Relaxed structures from a DFT study of the 1/2⟨111⟩ edge dislocation in Fe (Im-3m)

They can include metastable forms and reference structures, such as a clean host or a free molecule. Learned potentials proposed many of the starting structures, and made any amorphous part.

A clean dipole's atoms and cell (Fe609, net moment 1386.9 μB), relaxed in RPBE:
609
Lattice="36.2662 0 0 0.4649 28.3583 -2.3368 0 0 7.0104" pbc="T T T"
Fe 3.736 14.279 -1.174
Fe 18.256 14.252 -1.166
Fe 6.149 14.394 -1.176
Fe 15.846 14.37 -1.165
Fe 8.571 14.48 -1.175
Fe 11 14.509 -1.172
Fe 13.428 14.465 -1.169
Fe 27.934 17.879 -1.184
Fe 25.55 17.988 -1.219
Fe 23.166 18.13 -1.225
Fe 20.764 18.256 -1.212
Fe 18.344 18.367 -1.197
Fe 6.1 18.476 -1.158
Fe 8.551 18.538 -1.166
Fe 13.463 18.53 -1.18
Fe 15.91 18.462 -1.187
Fe 11.008 18.557 -1.173
Fe 26.302 22.11 -1.226
Fe 29.22 22.072 -1.153
Fe 23.631 22.232 -1.217
Fe 21.07 22.338 -1.2
Fe 3.49 22.445 -1.155
Fe 18.545 22.435 -1.187
Fe 6.003 22.526 -1.165
Fe 16.033 22.519 -1.179
Fe 8.512 22.581 -1.17
Fe 11.019 22.6 -1.173
Fe 13.525 22.578 -1.175
Fe 26.543 26.097 -1.169
Fe 29.168 26.064 -1.166
Fe 31.792 26.111 -1.166
Fe 23.925 26.194 -1.168
Fe 34.408 26.211 -1.168
Fe 0.744 26.324 -1.169
Fe 21.319 26.312 -1.168
Fe 3.33 26.433 -1.17
Fe 18.729 26.426 -1.168
Fe 5.905 26.53 -1.173
Fe 16.153 26.527 -1.168
Fe 8.47 26.6 -1.174
Fe 11.029 26.626 -1.172
Fe 13.588 26.599 -1.168
Fe 30.32 17.899 -1.136
Fe 32.703 18.023 -1.108
Fe 35.092 18.159 -1.113
Fe 1.235 18.279 -1.13
Fe 3.661 18.386 -1.146
Fe 32.059 22.138 -1.108
Fe 34.686 22.252 -1.123
Fe 0.968 22.351 -1.142
Fe 3.148 8.064 -0.056
Fe 5.567 8.18 -0.095
Fe 7.922 8.328 -0.14
Fe 10.219 8.433 -0.051
Fe 27.212 19.947 -0.118
Fe 24.894 20.102 -0.118
Fe 22.506 20.235 -0.073
Fe 19.202 0.012 0
Fe 3.663 0.092 -0.002
Fe 16.608 0.126 0
Fe 6.255 0.193 -0.003
Fe 14.017 0.221 -0.001
Fe 8.844 0.262 -0.004
Fe 11.429 0.273 -0.002
Fe 27.017 3.744 0.002
Fe 29.55 3.738 0.004
Fe 24.482 3.793 0.002
Fe 32.085 3.777 0.003
Fe 34.627 3.85 0
Fe 0.914 3.943 -0.006
Fe 21.938 3.875 0.004
Fe 3.489 4.048 -0.011
Fe 19.378 3.975 0.008
Fe 16.79 4.088 0.01
Fe 6.104 4.164 -0.011
Fe 14.153 4.21 0.006
Fe 8.77 4.263 -0.005
Fe 11.47 4.283 -0.003
Fe 24.585 7.825 0.014
Fe 27.061 7.778 0.008
Fe 29.541 7.771 0.002
Fe 32.02 7.805 -0.005
Fe 22.115 7.903 0.024
Fe 34.495 7.873 -0.014
Fe 0.695 7.963 -0.031
Fe 19.656 7.999 0.042
Fe 27.095 11.832 0.007
Fe 29.535 11.821 0.002
Fe 24.661 11.895 0.01
Fe 31.974 11.865 -0.002
Fe 22.238 11.993 0.014
Fe 34.403 11.951 -0.007
Fe 0.555 12.059 -0.016
Fe 19.825 12.108 0.02
Fe 2.966 12.178 -0.025
Fe 17.419 12.231 0.026
Fe 5.37 12.304 -0.03
Fe 7.777 12.422 -0.024
Fe 15.017 12.359 0.024
Fe 10.191 12.491 -0.008
Fe 12.607 12.462 0.011
Fe 27.116 15.882 -0.01
Fe 29.532 15.861 0.009
Fe 31.946 15.935 0.025
Fe 24.706 15.983 -0.024
Fe 22.303 16.11 -0.026
Fe 34.352 16.055 0.03
Fe 0.491 16.18 0.025
Fe 19.898 16.235 -0.021
Fe 2.901 16.298 0.015
Fe 17.486 16.35 -0.014
Fe 5.321 16.406 0.007
Fe 15.063 16.449 -0.01
Fe 7.751 16.49 0.002
Fe 10.19 16.53 -0.003
Fe 12.63 16.515 -0.007
Fe 20.069 20.345 -0.044
Fe 2.764 20.393 0.029
Fe 17.611 20.441 -0.025
Fe 5.232 20.481 0.013
Fe 7.707 20.548 0.004
Fe 15.142 20.52 -0.015
Fe 10.186 20.58 -0.003
Fe 12.666 20.57 -0.009
Fe 25.588 24.132 -0.006
Fe 28.275 24.064 0.002
Fe 30.973 24.091 0.005
Fe 33.635 24.195 0.011
Fe 22.947 24.254 -0.01
Fe 36.246 24.309 0.01
Fe 2.552 24.413 0.005
Fe 20.355 24.368 -0.009
Fe 5.104 24.505 -0.001
Fe 17.794 24.47 -0.005
Fe 7.646 24.577 -0.004
Fe 10.18 24.613 -0.004
Fe 12.713 24.604 -0.003
Fe 15.249 24.553 -0.003
Fe 25.718 28.124 0
Fe 28.305 28.075 0.001
Fe 30.891 28.092 0.003
Fe 23.126 28.217 -0.001
Fe 33.48 28.163 0.003
Fe 20.532 28.331 0
Fe 36.072 28.265 0.001
Fe 17.217 8.107 0.07
Fe 14.824 8.237 0.114
Fe 12.502 8.394 0.123
Fe 29.493 19.919 0.065
Fe 31.792 20.035 0.138
Fe 34.153 20.179 0.091
Fe 36.576 20.293 0.054
Fe 2.496 6.005 1.14
Fe 5.048 6.105 1.121
Fe 7.688 6.221 1.107
Fe 36.063 9.971 1.145
Fe 2.222 10.078 1.128
Fe 4.629 10.199 1.112
Fe 7.018 10.338 1.109
Fe 9.401 10.458 1.138
Fe 26.343 17.944 1.127
Fe 23.962 18.084 1.111
Fe 21.567 18.216 1.12
Fe 19.153 18.332 1.135
Fe 16.723 18.433 1.147
Fe 27.238 22.082 1.124
Fe 24.5 22.193 1.115
Fe 21.918 22.304 1.131
Fe 19.385 22.404 1.146
Fe 26.144 1.747 1.168
Fe 28.703 1.724 1.171
Fe 23.58 1.817 1.167
Fe 31.262 1.753 1.174
Fe 33.828 1.826 1.172
Fe 0.137 1.924 1.17
Fe 21.005 1.917 1.168
Fe 2.725 2.033 1.168
Fe 18.416 2.031 1.167
Fe 5.328 2.146 1.168
Fe 15.812 2.148 1.167
Fe 7.945 2.245 1.165
Fe 13.194 2.248 1.168
Fe 10.569 2.287 1.166
Fe 28.71 5.749 1.172
Fe 23.696 5.827 1.178
Fe 26.203 5.769 1.174
Fe 31.217 5.771 1.17
Fe 33.726 5.829 1.164
Fe 21.184 5.91 1.186
Fe 36.239 5.911 1.154
Fe 18.661 6.006 1.198
Fe 16.105 6.11 1.215
Fe 13.448 6.231 1.226
Fe 10.553 6.277 1.16
Fe 26.263 9.817 1.179
Fe 28.718 9.793 1.172
Fe 31.174 9.815 1.165
Fe 23.815 9.883 1.186
Fe 33.625 9.879 1.157
Fe 21.38 9.976 1.196
Fe 18.959 10.086 1.21
Fe 16.555 10.211 1.224
Fe 14.17 10.352 1.22
Fe 11.787 10.466 1.186
Fe 28.724 13.841 1.172
Fe 26.296 13.88 1.168
Fe 31.154 13.874 1.174
Fe 23.877 13.972 1.165
Fe 33.574 13.963 1.176
Fe 21.466 14.09 1.166
Fe 35.987 14.078 1.173
Fe 2.13 14.199 1.167
Fe 19.059 14.212 1.169
Fe 4.54 14.319 1.162
Fe 16.65 14.332 1.172
Fe 6.955 14.427 1.161
Fe 14.235 14.438 1.17
Fe 9.38 14.497 1.163
Fe 11.81 14.502 1.166
Fe 28.729 17.868 1.17
Fe 31.116 17.934 1.213
Fe 33.497 18.07 1.23
Fe 35.893 18.201 1.219
Fe 2.041 18.316 1.201
Fe 4.473 18.418 1.186
Fe 6.916 18.501 1.176
Fe 9.37 18.549 1.168
Fe 14.28 18.511 1.155
Fe 11.827 18.553 1.161
Fe 30.201 22.076 1.212
Fe 32.952 22.179 1.225
Fe 35.54 22.285 1.207
Fe 1.811 22.383 1.19
Fe 4.329 22.473 1.178
Fe 6.84 22.548 1.17
Fe 16.869 22.493 1.156
Fe 9.348 22.592 1.165
Fe 11.855 22.598 1.163
Fe 14.361 22.562 1.161
Fe 27.418 26.077 1.168
Fe 30.043 26.07 1.172
Fe 32.665 26.14 1.17
Fe 24.797 26.157 1.168
Fe 35.277 26.249 1.168
Fe 22.186 26.272 1.169
Fe 1.608 26.361 1.167
Fe 19.591 26.389 1.168
Fe 4.19 26.467 1.166
Fe 17.01 26.496 1.169
Fe 6.761 26.557 1.163
Fe 9.323 26.614 1.163
Fe 11.882 26.623 1.166
Fe 14.442 26.58 1.169
Fe 6.361 8.225 2.225
Fe 8.691 8.381 2.2
Fe 25.673 20.049 2.205
Fe 1.934 0.018 2.336
Fe 4.527 0.128 2.334
Fe 17.473 0.089 2.337
Fe 7.118 0.221 2.333
Fe 14.88 0.193 2.337
Fe 9.706 0.273 2.334
Fe 12.291 0.263 2.335
Fe 27.862 3.737 2.34
Fe 30.394 3.747 2.341
Fe 22.787 3.845 2.34
Fe 25.328 3.772 2.339
Fe 32.931 3.798 2.339
Fe 20.234 3.94 2.343
Fe 35.477 3.879 2.335
Fe 1.769 3.977 2.329
Fe 17.657 4.049 2.346
Fe 4.355 4.085 2.325
Fe 6.987 4.203 2.327
Fe 15.038 4.17 2.345
Fe 9.667 4.28 2.334
Fe 12.368 4.266 2.336
Fe 25.41 7.806 2.348
Fe 27.887 7.771 2.343
Fe 30.367 7.778 2.337
Fe 32.845 7.825 2.33
Fe 35.318 7.902 2.318
Fe 1.515 7.995 2.299
Fe 3.96 8.1 2.269
Fe 27.908 11.822 2.342
Fe 30.349 11.83 2.337
Fe 25.471 11.87 2.346
Fe 32.785 11.89 2.333
Fe 23.044 11.958 2.349
Fe 35.21 11.985 2.327
Fe 1.36 12.098 2.318
Fe 3.768 12.219 2.309
Fe 6.172 12.346 2.307
Fe 8.581 12.454 2.317
Fe 10.997 12.492 2.335
Fe 25.508 15.944 2.317
Fe 27.921 15.864 2.333
Fe 23.104 16.067 2.31
Fe 20.7 16.194 2.314
Fe 3.707 16.336 2.349
Fe 18.291 16.313 2.32
Fe 6.13 16.437 2.342
Fe 15.872 16.419 2.326
Fe 8.563 16.509 2.337
Fe 11.004 16.531 2.332
Fe 13.442 16.498 2.328
Fe 27.975 19.922 2.266
Fe 23.309 20.194 2.251
Fe 20.884 20.31 2.285
Fe 18.432 20.411 2.307
Fe 6.056 20.507 2.346
Fe 15.966 20.497 2.319
Fe 8.533 20.563 2.338
Fe 11.013 20.581 2.332
Fe 13.492 20.557 2.326
Fe 26.48 24.101 2.334
Fe 29.177 24.061 2.338
Fe 31.865 24.119 2.345
Fe 23.821 24.213 2.327
Fe 34.511 24.234 2.348
Fe 0.84 24.344 2.345
Fe 21.214 24.331 2.327
Fe 3.404 24.445 2.34
Fe 18.645 24.437 2.331
Fe 5.952 24.532 2.335
Fe 16.096 24.528 2.334
Fe 8.491 24.593 2.332
Fe 11.024 24.615 2.333
Fe 13.558 24.591 2.334
Fe 26.58 28.101 2.337
Fe 29.166 28.073 2.339
Fe 31.753 28.111 2.34
Fe 23.991 28.182 2.336
Fe 34.344 28.195 2.339
Fe 0.67 28.302 2.337
Fe 21.397 28.292 2.336
Fe 22.937 7.875 2.356
Fe 20.474 7.966 2.371
Fe 18.027 8.069 2.396
Fe 15.615 8.191 2.434
Fe 10.977 8.434 2.356
Fe 20.628 12.068 2.355
Fe 18.22 12.189 2.361
Fe 15.818 12.317 2.363
Fe 13.411 12.433 2.353
Fe 30.338 15.877 2.351
Fe 32.749 15.972 2.365
Fe 35.153 16.097 2.366
Fe 1.293 16.22 2.358
Fe 34.955 20.219 2.414
Fe 1.126 20.327 2.381
Fe 3.586 20.424 2.359
Fe 13.27 8.345 2.472
Fe 30.256 19.939 2.453
Fe 32.57 20.088 2.461
Fe 8.611 6.257 3.447
Fe 5.427 10.244 3.445
Fe 24.757 18.036 3.449
Fe 25.389 22.151 3.448
Fe 26.997 1.734 3.506
Fe 29.555 1.728 3.509
Fe 24.436 1.79 3.503
Fe 32.116 1.774 3.51
Fe 21.865 1.882 3.504
Fe 34.685 1.857 3.508
Fe 0.998 1.959 3.506
Fe 19.281 1.992 3.504
Fe 3.591 2.071 3.505
Fe 16.681 2.109 3.503
Fe 6.199 2.182 3.503
Fe 14.067 2.22 3.505
Fe 8.819 2.267 3.501
Fe 11.444 2.283 3.504
Fe 24.532 5.804 3.513
Fe 27.039 5.758 3.51
Fe 29.545 5.752 3.508
Fe 32.053 5.787 3.505
Fe 0.812 5.941 3.487
Fe 22.022 5.88 3.519
Fe 34.563 5.854 3.498
Fe 3.342 6.037 3.471
Fe 19.504 5.973 3.53
Fe 5.912 6.141 3.452
Fe 16.963 6.074 3.546
Fe 11.558 6.277 3.529
Fe 27.081 9.804 3.514
Fe 29.537 9.795 3.507
Fe 31.992 9.832 3.499
Fe 22.19 9.943 3.529
Fe 24.63 9.857 3.52
Fe 34.439 9.907 3.49
Fe 0.607 10.005 3.477
Fe 19.764 10.048 3.542
Fe 3.027 10.117 3.459
Fe 7.811 10.384 3.453
Fe 12.583 10.436 3.537
Fe 10.196 10.478 3.49
Fe 29.535 13.844 3.509
Fe 24.682 13.937 3.503
Fe 27.104 13.859 3.506
Fe 31.962 13.899 3.512
Fe 22.269 14.049 3.502
Fe 34.379 14 3.513
Fe 0.524 14.118 3.508
Fe 2.933 14.239 3.502
Fe 19.861 14.171 3.505
Fe 17.454 14.293 3.508
Fe 5.344 14.357 3.498
Fe 15.041 14.406 3.507
Fe 7.762 14.456 3.498
Fe 10.19 14.507 3.501
Fe 12.62 14.487 3.504
Fe 27.138 17.906 3.476
Fe 29.525 17.875 3.523
Fe 22.367 18.174 3.452
Fe 19.959 18.295 3.467
Fe 2.85 18.351 3.532
Fe 5.286 18.448 3.519
Fe 17.534 18.401 3.481
Fe 7.733 18.521 3.51
Fe 12.645 18.544 3.496
Fe 15.095 18.488 3.489
Fe 10.189 18.556 3.503
Fe 28.211 22.073 3.488
Fe 22.77 22.269 3.463
Fe 36.389 22.319 3.538
Fe 2.651 22.414 3.522
Fe 20.226 22.371 3.479
Fe 5.166 22.501 3.511
Fe 15.197 22.542 3.497
Fe 17.707 22.465 3.49
Fe 7.676 22.567 3.505
Fe 10.184 22.599 3.501
Fe 12.69 22.59 3.499
Fe 25.67 26.124 3.505
Fe 28.293 26.065 3.506
Fe 30.918 26.087 3.508
Fe 23.055 26.233 3.506
Fe 33.537 26.175 3.506
Fe 36.144 26.286 3.505
Fe 2.47 26.397 3.504
Fe 20.454 26.351 3.506
Fe 5.048 26.499 3.501
Fe 17.869 26.462 3.506
Fe 7.616 26.581 3.499
Fe 10.176 26.623 3.501
Fe 12.735 26.614 3.505
Fe 15.297 26.555 3.506
Fe 14.355 6.189 3.561
Fe 17.354 10.167 3.557
Fe 14.964 10.304 3.562
Fe 31.909 17.976 3.559
Fe 34.294 18.116 3.565
Fe 0.43 18.241 3.55
Fe 31.141 22.1 3.564
Fe 33.824 22.216 3.557
Fe 7.147 8.273 4.545
Fe 26.444 19.992 4.538
Fe 36.14 7.932 4.65
Fe 2.333 8.029 4.627
Fe 4.767 8.139 4.593
Fe 9.457 8.417 4.566
Fe 4.569 12.261 4.644
Fe 6.974 12.386 4.646
Fe 23.905 16.024 4.648
Fe 21.502 16.152 4.649
Fe 24.105 20.15 4.572
Fe 21.697 20.274 4.612
Fe 19.251 20.378 4.637
Fe 2.798 0.055 4.673
Fe 18.338 0.051 4.673
Fe 5.391 0.162 4.671
Fe 7.981 0.244 4.67
Fe 13.154 0.245 4.673
Fe 15.744 0.161 4.674
Fe 10.568 0.277 4.671
Fe 28.706 3.735 4.677
Fe 23.635 3.817 4.676
Fe 26.173 3.756 4.676
Fe 31.239 3.76 4.677
Fe 33.779 3.822 4.675
Fe 0.061 3.911 4.67
Fe 21.087 3.906 4.679
Fe 2.627 4.012 4.664
Fe 18.52 4.012 4.683
Fe 5.226 4.124 4.662
Fe 15.917 4.129 4.683
Fe 7.877 4.238 4.666
Fe 13.262 4.243 4.676
Fe 10.569 4.29 4.671
Fe 23.761 7.848 4.69
Fe 26.235 7.79 4.683
Fe 28.714 7.769 4.678
Fe 31.194 7.79 4.672
Fe 33.67 7.848 4.663
Fe 21.294 7.934 4.702
Fe 18.84 8.033 4.723
Fe 26.282 11.848 4.681
Fe 28.722 11.818 4.677
Fe 31.162 11.845 4.673
Fe 23.852 11.925 4.684
Fe 33.594 11.919 4.668
Fe 21.432 12.03 4.689
Fe 36.016 12.021 4.661
Fe 2.163 12.137 4.651
Fe 19.022 12.148 4.696
Fe 16.618 12.274 4.7
Fe 14.215 12.398 4.694
Fe 9.386 12.477 4.66
Fe 11.802 12.483 4.678
Fe 26.312 15.91 4.658
Fe 28.727 15.857 4.676
Fe 31.142 15.902 4.694
Fe 33.551 16.013 4.703
Fe 35.955 16.139 4.701
Fe 2.097 16.26 4.692
Fe 19.095 16.274 4.655
Fe 4.513 16.372 4.683
Fe 16.679 16.385 4.661
Fe 6.94 16.465 4.677
Fe 9.376 16.522 4.672
Fe 11.817 16.526 4.668
Fe 14.253 16.476 4.664
Fe 28.734 19.916 4.67
Fe 35.764 20.257 4.738
Fe 1.944 20.361 4.71
Fe 4.408 20.454 4.691
Fe 6.881 20.529 4.68
Fe 14.317 20.541 4.661
Fe 16.789 20.47 4.653
Fe 9.36 20.573 4.673
Fe 11.84 20.578 4.667
Fe 27.375 24.079 4.675
Fe 30.077 24.073 4.676
Fe 24.702 24.171 4.666
Fe 32.753 24.155 4.683
Fe 22.078 24.293 4.664
Fe 35.381 24.272 4.684
Fe 1.697 24.379 4.681
Fe 19.499 24.403 4.666
Fe 4.255 24.476 4.674
Fe 16.944 24.5 4.67
Fe 6.799 24.556 4.67
Fe 9.336 24.605 4.669
Fe 11.869 24.612 4.67
Fe 14.403 24.574 4.671
Fe 27.443 28.085 4.674
Fe 30.028 28.079 4.676
Fe 32.616 28.135 4.677
Fe 24.854 28.151 4.673
Fe 35.208 28.229 4.675
Fe 1.535 28.339 4.674
Fe 22.262 28.254 4.673
Fe 16.412 8.147 4.757
Fe 14.042 8.289 4.802
Fe 11.737 8.424 4.757
Fe 31.023 19.98 4.812
Fe 33.358 20.135 4.781
Fe 27.85 1.726 5.844
Fe 30.408 1.738 5.847
Fe 22.723 1.848 5.841
Fe 25.29 1.766 5.841
Fe 32.972 1.798 5.847
Fe 35.544 1.889 5.844
Fe 1.861 1.996 5.842
Fe 20.144 1.954 5.841
Fe 4.459 2.109 5.842
Fe 17.549 2.07 5.84
Fe 7.072 2.216 5.839
Fe 14.94 2.186 5.841
Fe 9.694 2.282 5.838
Fe 12.32 2.27 5.842
Fe 25.368 5.785 5.849
Fe 27.874 5.752 5.847
Fe 30.381 5.759 5.844
Fe 32.889 5.806 5.84
Fe 35.401 5.882 5.832
Fe 1.653 5.973 5.819
Fe 4.192 6.071 5.801
Fe 6.789 6.18 5.784
Fe 9.56 6.276 5.803
Fe 27.899 9.796 5.848
Fe 30.356 9.803 5.841
Fe 32.809 9.854 5.834
Fe 35.252 9.938 5.823
Fe 1.416 10.041 5.808
Fe 3.829 10.157 5.79
Fe 6.223 10.29 5.78
Fe 8.605 10.425 5.8
Fe 10.992 10.481 5.844
Fe 27.914 13.846 5.844
Fe 25.488 13.906 5.841
Fe 30.344 13.855 5.847
Fe 32.768 13.929 5.849
Fe 23.073 14.01 5.839
Fe 35.183 14.039 5.849
Fe 20.664 14.13 5.84
Fe 1.327 14.159 5.843
Fe 20.345 5.941 5.863
Fe 22.859 5.852 5.854
Fe 17.814 6.04 5.878
Fe 15.238 6.148 5.894
Fe 12.518 6.264 5.89
Fe 25.446 9.835 5.855
Fe 23.002 9.911 5.862
Fe 20.571 10.011 5.874
Fe 18.155 10.126 5.889
Fe 15.759 10.256 5.9
Fe 13.377 10.397 5.885
